Relaxed structures from a DFT study of In on Ga's site at the threading edge (a-type) dislocation in GaN (P63mc)

They can include metastable forms and reference structures, such as a clean host or a free molecule. Learned potentials proposed many of the starting structures, and made any amorphous part.

The defect in the dipole's cell (Ga339InN340, charge -2), relaxed in r2SCAN:
680
Lattice="27.1054 0 -0.0001 1.511 27.6512 -0.0001 0 0 10.3674" pbc="T T T"
Ga 19.522 7.015 0
Ga 17.973 9.808 0.004
Ga 21.074 9.774 0.004
Ga 14.91 9.945 0.003
Ga 24.165 9.852 0.005
Ga 27.195 10.046 0.004
Ga 11.895 10.132 0.003
Ga 3.013 10.374 -0.001
Ga 19.519 12.545 0.006
Ga 22.579 12.567 0.007
Ga 16.496 12.694 0.005
Ga 25.588 12.765 0.004
Ga 13.5 12.896 0.004
Ga 1.445 13.055 0.003
Ga 10.526 13.124 0.004
Ga 4.452 13.264 0.004
Ga 7.514 13.285 0.004
Ga 21.038 15.259 0.004
Ga 18.052 15.423 0.004
Ga 24.019 15.467 0.004
Ga 15.075 15.66 0.004
Ga 26.983 15.762 0.005
Ga 12.078 15.862 0.006
Ga 2.897 15.971 0.006
Ga 9.046 16.014 0.006
Ga 5.969 16.054 0.006
Ga 19.647 18.095 -0.001
Ga 22.415 18.113 0
Ga 16.72 18.404 0.008
Ga 25.339 18.464 0.008
Ga 13.695 18.602 0.006
Ga 1.275 18.68 0.006
Ga 10.62 18.746 0.006
Ga 4.379 18.795 0.005
Ga 7.506 18.815 0.005
Ga 18.79 21.085 0.003
Ga 23.266 21.109 0.002
Ga 15.553 21.284 -0.001
Ga 12.329 21.448 0
Ga 2.661 21.488 0
Ga 9.114 21.543 0.001
Ga 5.893 21.558 0.001
Ga 17.474 23.895 0.002
Ga 24.593 23.915 0.002
N 17.977 9.819 1.949
N 21.077 9.783 1.948
N 24.17 9.862 1.948
N 11.877 10.149 1.948
N 27.211 10.057 1.946
N 3.035 10.378 1.928
N 8.942 10.421 1.928
N 5.988 10.651 1.905
N 19.526 12.562 1.941
N 22.573 12.584 1.941
N 16.503 12.706 1.946
N 25.582 12.776 1.943
N 13.508 12.916 1.948
N 1.437 13.066 1.942
N 10.532 13.136 1.943
N 4.438 13.293 1.934
N 7.526 13.314 1.935
N 21.036 15.293 1.925
N 18.046 15.428 1.937
N 24.023 15.47 1.936
N 15.081 15.681 1.948
N 26.976 15.778 1.945
N 12.086 15.878 1.947
N 2.887 15.987 1.944
N 9.057 16.03 1.945
N 5.97 16.067 1.944
N 19.571 18.106 1.913
N 22.487 18.123 1.912
N 16.687 18.432 1.944
N 25.369 18.488 1.943
N 13.68 18.617 1.948
N 1.288 18.69 1.946
N 4.384 18.798 1.948
N 7.509 18.818 1.949
N 10.62 18.754 1.949
N 18.575 21.145 1.938
N 23.475 21.166 1.937
N 15.48 21.294 1.95
N 26.588 21.336 1.949
N 19.52 1.535 1.959
N 16.186 1.595 1.962
N 22.861 1.581 1.962
N 26.253 1.732 1.961
N 12.813 1.752 1.961
N 2.56 1.914 1.963
N 9.42 1.929 1.964
N 5.994 2.091 1.97
N 17.88 4.284 1.958
N 21.164 4.27 1.958
N 24.473 4.342 1.959
N 14.584 4.379 1.96
N 0.729 4.501 1.961
N 11.242 4.542 1.962
N 4.165 4.712 1.969
N 7.82 4.732 1.97
N 19.524 7.014 1.955
N 22.733 7.036 1.955
N 16.322 7.08 1.955
N 13.12 7.219 1.956
N 25.955 7.151 1.955
N 2.092 7.366 1.953
N 9.892 7.419 1.954
N 5.212 7.799 1.954
N 6.78 7.811 1.955
N 14.906 9.959 1.95
N 12.308 21.445 1.953
N 2.683 21.48 1.952
N 5.899 21.549 1.954
N 9.11 21.535 1.954
N 17.496 23.882 1.971
N 24.571 23.897 1.97
N 14.123 24.062 1.96
N 27.966 24.081 1.959
N 4.202 24.223 1.958
N 10.801 24.211 1.959
N 7.505 24.268 1.959
N 19.346 26.462 1.968
N 22.716 26.462 1.968
N 15.931 26.64 1.961
N 26.147 26.64 1.961
N 2.446 26.816 1.96
N 12.548 26.817 1.961
N 5.831 26.969 1.963
N 9.177 26.97 1.963
N 21.029 23.621 2.121
Ga 19.913 19.937 2.494
Ga 22.141 19.952 2.493
Ga 17.846 0.676 2.587
Ga 21.194 0.674 2.587
Ga 14.467 0.83 2.589
Ga 24.588 0.826 2.589
Ga 0.889 1.003 2.59
Ga 11.081 1.007 2.59
Ga 4.308 1.174 2.588
Ga 7.678 1.176 2.587
Ga 16.214 3.44 2.59
Ga 19.519 3.38 2.589
Ga 22.832 3.425 2.59
Ga 12.879 3.591 2.59
Ga 26.186 3.567 2.59
Ga 2.482 3.753 2.594
Ga 9.498 3.771 2.593
Ga 5.994 3.969 2.595
Ga 17.907 6.123 2.592
Ga 21.135 6.107 2.592
Ga 14.684 6.218 2.592
Ga 24.374 6.178 2.592
Ga 0.528 6.333 2.591
Ga 11.449 6.378 2.591
Ga 3.817 6.529 2.592
Ga 8.175 6.552 2.593
Ga 19.519 8.849 2.597
Ga 16.401 8.917 2.597
Ga 22.649 8.869 2.597
Ga 25.757 8.982 2.598
Ga 13.323 9.058 2.597
Ga 1.7 9.186 2.599
Ga 10.291 9.246 2.598
Ga 4.611 9.552 2.593
Ga 7.378 9.569 2.592
Ga 17.979 11.649 2.598
Ga 21.057 11.609 2.597
Ga 24.131 11.691 2.598
Ga 14.944 11.799 2.598
Ga 27.152 11.896 2.596
Ga 11.945 11.997 2.596
Ga 3.008 12.195 2.596
Ga 8.973 12.239 2.596
Ga 5.988 12.405 2.596
Ga 19.511 14.378 2.595
Ga 22.574 14.399 2.595
Ga 16.498 14.538 2.596
Ga 25.583 14.606 2.595
Ga 13.522 14.763 2.596
Ga 1.439 14.896 2.596
Ga 10.528 14.968 2.596
Ga 4.447 15.096 2.598
Ga 7.507 15.118 2.598
Ga 21.036 17.091 2.58
Ga 18.056 17.248 2.591
Ga 24.014 17.289 2.591
Ga 15.125 17.528 2.596
Ga 26.941 17.615 2.596
Ga 12.111 17.717 2.595
Ga 2.863 17.811 2.597
Ga 5.952 17.889 2.596
Ga 9.05 17.855 2.596
Ga 16.971 20.258 2.591
Ga 25.091 20.308 2.591
Ga 1.122 20.517 2.589
Ga 13.85 20.452 2.589
Ga 4.309 20.629 2.591
Ga 10.687 20.588 2.591
Ga 7.503 20.651 2.592
Ga 19.141 22.911 2.623
Ga 22.92 22.929 2.622
Ga 15.748 23.121 2.585
Ga 26.328 23.157 2.585
Ga 2.567 23.313 2.587
Ga 12.425 23.281 2.587
Ga 5.865 23.386 2.589
Ga 9.14 23.374 2.589
Ga 21.03 25.548 2.613
Ga 17.592 25.721 2.585
Ga 24.476 25.733 2.585
Ga 14.199 25.899 2.588
Ga 27.889 25.915 2.588
Ga 4.169 26.066 2.588
Ga 7.504 26.115 2.588
Ga 10.833 26.055 2.588
N 17.912 6.132 4.546
N 21.128 6.118 4.546
N 14.709 6.222 4.544
N 24.349 6.187 4.544
N 0.447 6.329 4.541
N 11.534 6.37 4.541
N 3.56 6.495 4.522
N 8.438 6.516 4.522
N 19.516 8.846 4.541
N 16.403 8.91 4.541
N 22.643 8.867 4.54
N 13.341 9.046 4.539
N 25.741 8.973 4.538
N 1.661 9.171 4.534
N 10.333 9.227 4.535
N 4.539 9.541 4.505
N 7.453 9.558 4.505
N 17.968 11.633 4.537
N 21.056 11.597 4.536
N 24.14 11.676 4.536
N 14.938 11.784 4.539
N 27.158 11.883 4.537
N 11.942 11.979 4.539
N 3.004 12.192 4.527
N 8.979 12.235 4.528
N 5.989 12.371 4.516
N 19.499 14.349 4.527
N 22.588 14.371 4.526
N 16.493 14.526 4.535
N 25.59 14.596 4.533
N 13.515 14.744 4.54
N 1.446 14.885 4.535
N 10.521 14.956 4.537
N 4.454 15.079 4.532
N 7.5 15.101 4.533
N 21.038 17.013 4.497
N 18.082 17.243 4.52
N 23.991 17.286 4.52
N 15.142 17.511 4.54
N 26.925 17.603 4.538
N 12.115 17.703 4.542
N 2.859 17.8 4.54
N 9.047 17.844 4.541
N 5.949 17.88 4.54
N 20.243 19.854 4.543
N 21.814 19.865 4.542
N 17.118 20.241 4.546
N 24.947 20.294 4.544
N 13.895 20.444 4.549
N 28.185 20.513 4.547
N 4.296 20.628 4.546
N 7.501 20.65 4.546
N 10.698 20.584 4.547
N 5.863 23.396 4.55
N 9.14 23.382 4.55
N 17.842 0.705 4.554
N 21.198 0.705 4.554
N 14.466 0.855 4.553
N 24.588 0.856 4.552
N 0.887 1.032 4.554
N 11.083 1.03 4.554
N 4.312 1.206 4.558
N 7.675 1.206 4.558
N 19.519 3.401 4.551
N 22.829 3.449 4.55
N 16.215 3.461 4.55
N 12.888 3.608 4.551
N 26.176 3.59 4.55
N 2.467 3.77 4.558
N 9.514 3.784 4.558
N 5.995 4.032 4.57
N 19.181 22.933 4.59
N 22.882 22.953 4.589
N 15.764 23.123 4.553
N 26.313 23.164 4.552
N 2.562 23.325 4.55
N 12.429 23.288 4.551
N 21.03 25.589 4.588
N 17.593 25.743 4.552
N 24.475 25.758 4.552
N 14.2 25.919 4.553
N 27.887 25.939 4.552
N 4.171 26.09 4.553
N 7.504 26.133 4.552
N 10.83 26.076 4.553
Ga 4.884 7.713 5.088
Ga 7.11 7.73 5.089
Ga 16.184 1.616 5.179
Ga 19.519 1.553 5.18
Ga 22.862 1.606 5.179
Ga 12.816 1.771 5.18
Ga 26.249 1.756 5.18
Ga 2.555 1.937 5.18
Ga 9.424 1.948 5.18
Ga 5.994 2.124 5.177
Ga 17.881 4.293 5.18
Ga 21.162 4.28 5.18
Ga 14.59 4.387 5.178
Ga 24.466 4.355 5.179
Ga 0.71 4.509 5.176
Ga 11.262 4.545 5.176
Ga 4.12 4.732 5.182
Ga 7.866 4.75 5.182
Ga 19.522 7.014 5.183
Ga 22.719 7.036 5.183
Ga 16.333 7.076 5.182
Ga 25.91 7.147 5.181
Ga 13.166 7.211 5.18
Ga 1.946 7.352 5.181
Ga 10.042 7.401 5.181
Ga 17.973 9.808 5.188
Ga 21.074 9.774 5.188
Ga 14.91 9.945 5.187
Ga 24.165 9.852 5.189
Ga 27.194 10.046 5.188
Ga 11.895 10.132 5.187
Ga 3.012 10.374 5.183
Ga 8.969 10.415 5.183
Ga 5.99 10.573 5.172
Ga 19.519 12.545 5.19
Ga 22.579 12.567 5.19
Ga 16.496 12.695 5.188
Ga 25.588 12.766 5.188
Ga 13.501 12.896 5.187
Ga 1.444 13.056 5.187
Ga 10.527 13.124 5.187
Ga 4.452 13.264 5.187
Ga 7.514 13.286 5.187
Ga 21.038 15.259 5.188
Ga 18.052 15.424 5.188
Ga 24.019 15.468 5.188
Ga 15.077 15.663 5.188
Ga 26.981 15.765 5.188
Ga 12.079 15.863 5.189
Ga 2.896 15.972 5.19
Ga 9.046 16.014 5.19
Ga 5.969 16.055 5.189
Ga 19.647 18.096 5.184
Ga 22.415 18.114 5.185
Ga 16.728 18.414 5.19
Ga 25.331 18.474 5.19
Ga 13.698 18.604 5.189
Ga 1.272 18.682 5.19
Ga 10.622 18.747 5.189
Ga 4.378 18.795 5.189
Ga 7.506 18.815 5.189
Ga 18.836 21.105 5.183
Ga 23.22 21.127 5.182
Ga 15.566 21.286 5.183
Ga 26.506 21.332 5.183
Ga 12.333 21.448 5.184
Ga 2.657 21.488 5.183
Ga 9.115 21.543 5.184
Ga 5.892 21.558 5.184
Ga 21.03 23.702 5.2
Ga 17.504 23.901 5.183
Ga 24.563 23.92 5.183
Ga 14.133 24.079 5.18
Ga 27.956 24.103 5.18
Ga 4.199 24.245 5.181
Ga 10.803 24.229 5.181
Ga 7.505 24.287 5.182
Ga 19.335 26.499 5.181
Ga 22.727 26.501 5.181
Ga 15.934 26.665 5.181
Ga 26.144 26.669 5.181
Ga 2.444 26.845 5.181
Ga 12.549 26.841 5.181
Ga 5.834 26.996 5.18
Ga 9.174 26.995 5.18
N 19.52 1.535 7.145
N 16.184 1.597 7.144
N 22.863 1.584 7.144
N 26.254 1.733 7.144
N 12.812 1.753 7.144
N 2.56 1.914 7.147
N 9.419 1.929 7.147
N 17.88 4.284 7.142
N 21.164 4.27 7.142
N 24.474 4.343 7.142
N 14.583 4.38 7.143
N 0.729 4.502 7.145
N 11.242 4.542 7.146
N 19.524 7.014 7.138
N 22.733 7.036 7.138
N 16.322 7.08 7.139
N 13.12 7.22 7.14
N 25.955 7.151 7.139
N 2.092 7.367 7.137
N 9.892 7.419 7.138
N 5.212 7.8 7.138
N 6.78 7.811 7.138
N 17.977 9.819 7.133
N 21.077 9.783 7.132
N 24.17 9.863 7.132
N 14.906 9.959 7.134
N 11.877 10.149 7.131
N 27.211 10.058 7.13
N 3.036 10.378 7.111
N 8.942 10.421 7.111
N 5.988 10.651 7.088
N 19.526 12.562 7.125
N 22.573 12.584 7.124
N 16.503 12.706 7.129
N 25.582 12.776 7.127
N 13.508 12.916 7.132
N 1.437 13.066 7.125
N 10.532 13.136 7.126
N 4.438 13.293 7.118
N 7.526 13.314 7.118
N 21.036 15.293 7.108
N 18.046 15.428 7.12
N 24.023 15.471 7.119
N 15.08 15.68 7.131
N 26.976 15.777 7.128
N 12.085 15.878 7.131
N 2.887 15.987 7.128
N 9.056 16.03 7.129
N 5.97 16.067 7.128
N 19.572 18.108 7.098
N 22.487 18.125 7.098
N 16.685 18.43 7.126
N 25.37 18.487 7.124
N 13.679 18.616 7.131
N 1.289 18.69 7.13
N 4.384 18.798 7.132
N 7.509 18.818 7.133
N 10.619 18.754 7.132
N 18.569 21.13 7.106
N 23.48 21.151 7.106
N 15.479 21.294 7.134
N 26.589 21.336 7.133
N 12.307 21.445 7.136
N 2.684 21.48 7.136
N 5.899 21.549 7.137
N 9.11 21.535 7.137
N 17.475 23.892 7.141
N 24.591 23.906 7.14
N 14.119 24.064 7.141
N 27.97 24.082 7.14
N 4.203 24.223 7.141
N 10.8 24.211 7.142
N 7.505 24.269 7.142
N 19.331 26.471 7.145
N 22.731 26.471 7.145
N 15.928 26.642 7.146
N 26.15 26.642 7.145
N 2.447 26.817 7.144
N 12.547 26.818 7.144
N 5.831 26.97 7.146
N 9.177 26.97 7.147
N 5.994 2.091 7.154
N 4.165 4.712 7.153
N 7.82 4.732 7.154
N 21.03 23.64 7.191
Ga 19.912 19.939 7.683
Ga 22.141 19.954 7.682
Ga 19.1 22.905 7.747
Ga 22.961 22.924 7.747
Ga 17.842 0.68 7.773
Ga 21.198 0.679 7.773
Ga 14.465 0.832 7.772
Ga 24.589 0.828 7.772
Ga 0.89 1.004 7.774
Ga 11.08 1.007 7.774
Ga 4.308 1.175 7.771
Ga 7.678 1.176 7.771
Ga 16.213 3.442 7.773
Ga 19.519 3.381 7.773
Ga 22.833 3.426 7.773
Ga 12.879 3.591 7.773
Ga 26.186 3.568 7.774
Ga 2.482 3.753 7.777
Ga 9.497 3.771 7.777
Ga 5.994 3.969 7.778
Ga 17.907 6.123 7.776
Ga 21.135 6.108 7.776
Ga 14.684 6.219 7.775
Ga 24.374 6.179 7.776
Ga 0.529 6.333 7.775
Ga 11.448 6.379 7.774
Ga 3.817 6.53 7.776
Ga 8.175 6.552 7.777
Ga 19.519 8.849 7.78
Ga 16.401 8.917 7.781
Ga 22.649 8.869 7.781
Ga 25.757 8.982 7.782
Ga 13.323 9.058 7.781
Ga 1.7 9.186 7.783
Ga 10.291 9.246 7.782
Ga 4.611 9.552 7.776
Ga 7.378 9.569 7.776
Ga 17.979 11.649 7.782
Ga 21.057 11.609 7.781
Ga 24.131 11.691 7.781
Ga 14.944 11.799 7.781
Ga 27.152 11.896 7.78
Ga 11.945 11.997 7.779
Ga 3.008 12.195 7.78
Ga 8.973 12.239 7.78
Ga 5.988 12.405 7.78
Ga 19.511 14.378 7.779
Ga 22.574 14.399 7.779
Ga 16.498 14.538 7.779
Ga 25.582 14.606 7.779
Ga 13.522 14.763 7.779
Ga 1.44 14.895 7.78
Ga 10.528 14.968 7.78
Ga 4.447 15.096 7.782
Ga 7.507 15.118 7.782
Ga 21.035 17.091 7.763
Ga 18.056 17.249 7.774
Ga 24.014 17.29 7.774
Ga 15.124 17.527 7.778
Ga 26.942 17.614 7.779
Ga 12.111 17.717 7.779
Ga 2.864 17.811 7.78
Ga 5.953 17.889 7.78
Ga 9.05 17.855 7.78
Ga 16.966 20.254 7.771
Ga 25.094 20.304 7.77
Ga 1.124 20.517 7.772
Ga 13.848 20.451 7.772
Ga 4.31 20.628 7.774
Ga 10.686 20.588 7.774
Ga 7.503 20.651 7.775
Ga 15.738 23.121 7.768
Ga 26.337 23.158 7.768
Ga 2.57 23.313 7.77
Ga 12.422 23.281 7.77
Ga 5.865 23.386 7.772
Ga 9.14 23.374 7.772
Ga 21.03 25.576 7.75
Ga 17.587 25.724 7.774
Ga 24.481 25.736 7.773
Ga 14.197 25.9 7.772
Ga 27.891 25.916 7.772
Ga 4.169 26.066 7.771
Ga 7.504 26.115 7.771
Ga 10.832 26.056 7.771
N 17.832 0.725 9.739
N 21.208 0.725 9.739
N 14.464 0.858 9.736
N 24.59 0.859 9.736
N 0.888 1.033 9.737
N 11.081 1.032 9.738
N 4.312 1.207 9.742
N 7.674 1.206 9.742
N 19.519 3.406 9.734
N 16.212 3.467 9.734
N 22.833 3.455 9.734
N 12.887 3.609 9.735
N 26.178 3.591 9.734
N 2.467 3.77 9.741
N 9.513 3.784 9.742
N 17.911 6.134 9.729
N 21.128 6.12 9.729
N 14.708 6.225 9.728
N 24.35 6.19 9.728
N 0.447 6.329 9.725
N 11.533 6.37 9.725
N 3.56 6.495 9.706
N 8.438 6.516 9.706
N 19.516 8.847 9.725
N 16.403 8.91 9.724
N 22.643 8.867 9.724
N 13.341 9.047 9.723
N 25.741 8.974 9.722
N 1.662 9.171 9.718
N 10.333 9.227 9.719
N 4.539 9.541 9.688
N 7.453 9.558 9.689
N 17.968 11.634 9.721
N 21.056 11.597 9.72
N 24.14 11.676 9.72
N 14.938 11.784 9.723
N 27.158 11.883 9.72
N 11.941 11.979 9.723
N 3.005 12.191 9.711
N 8.978 12.235 9.712
N 5.989 12.371 9.7
N 19.499 14.349 9.71
N 22.588 14.371 9.71
N 16.492 14.525 9.718
N 25.591 14.595 9.717
N 13.513 14.742 9.724
N 1.448 14.883 9.719
N 10.52 14.955 9.721
N 4.455 15.079 9.716
N 7.5 15.101 9.717
N 21.037 17.013 9.68
N 18.081 17.242 9.704
N 23.992 17.285 9.703
N 15.137 17.506 9.723
N 26.931 17.598 9.721
N 12.113 17.702 9.726
N 2.861 17.799 9.723
N 9.046 17.843 9.725
N 5.95 17.88 9.724
N 20.239 19.859 9.732
N 21.82 19.87 9.732
N 17.096 20.224 9.729
N 24.969 20.278 9.728
N 13.887 20.441 9.731
N 28.192 20.51 9.73
N 4.299 20.627 9.73
N 7.501 20.649 9.73
N 10.695 20.583 9.731
N 19.043 22.879 9.701
N 23.019 22.901 9.7
N 15.74 23.123 9.738
N 26.336 23.164 9.736
N 2.568 23.325 9.734
N 12.422 23.288 9.734
N 5.865 23.396 9.733
N 9.139 23.382 9.733
N 17.592 25.743 9.742
N 21.031 25.704 9.706
N 24.477 25.759 9.741
N 14.197 25.92 9.737
N 27.89 25.94 9.736
N 4.172 26.09 9.737
N 7.504 26.133 9.736
N 10.828 26.076 9.737
N 5.995 4.032 9.754
Ga 4.884 7.713 10.272
Ga 7.11 7.73 10.273
In 21.027 23.627 10.323
Ga 16.179 1.624 10.364
Ga 19.519 1.559 10.361
Ga 22.867 1.614 10.364
Ga 12.815 1.772 10.364
Ga 26.251 1.758 10.364
Ga 2.556 1.937 10.364
Ga 9.424 1.948 10.364
Ga 5.994 2.124 10.361
Ga 17.88 4.295 10.364
Ga 21.163 4.282 10.364
Ga 14.588 4.39 10.362
Ga 24.468 4.358 10.363
Ga 0.711 4.51 10.36
Ga 11.261 4.546 10.359
Ga 4.121 4.733 10.365
Ga 7.865 4.751 10.366
Ga 22.72 7.037 10.366
Ga 16.333 7.077 10.366
Ga 25.911 7.148 10.365
Ga 13.165 7.213 10.364
Ga 1.946 7.352 10.365
Ga 10.041 7.402 10.364
Ga 8.969 10.415 10.366
Ga 5.99 10.573 10.355
Ga 26.518 21.33 10.366
Ga 14.122 24.08 10.366
Ga 27.966 24.104 10.366
Ga 4.202 24.245 10.365
Ga 10.8 24.23 10.365
Ga 7.505 24.287 10.366
Ga 19.336 26.52 10.361
Ga 22.726 26.522 10.361
Ga 15.932 26.667 10.365
Ga 26.146 26.672 10.365
Ga 2.445 26.846 10.365
Ga 12.548 26.842 10.365
Ga 5.834 26.997 10.363
Ga 9.173 26.995 10.363
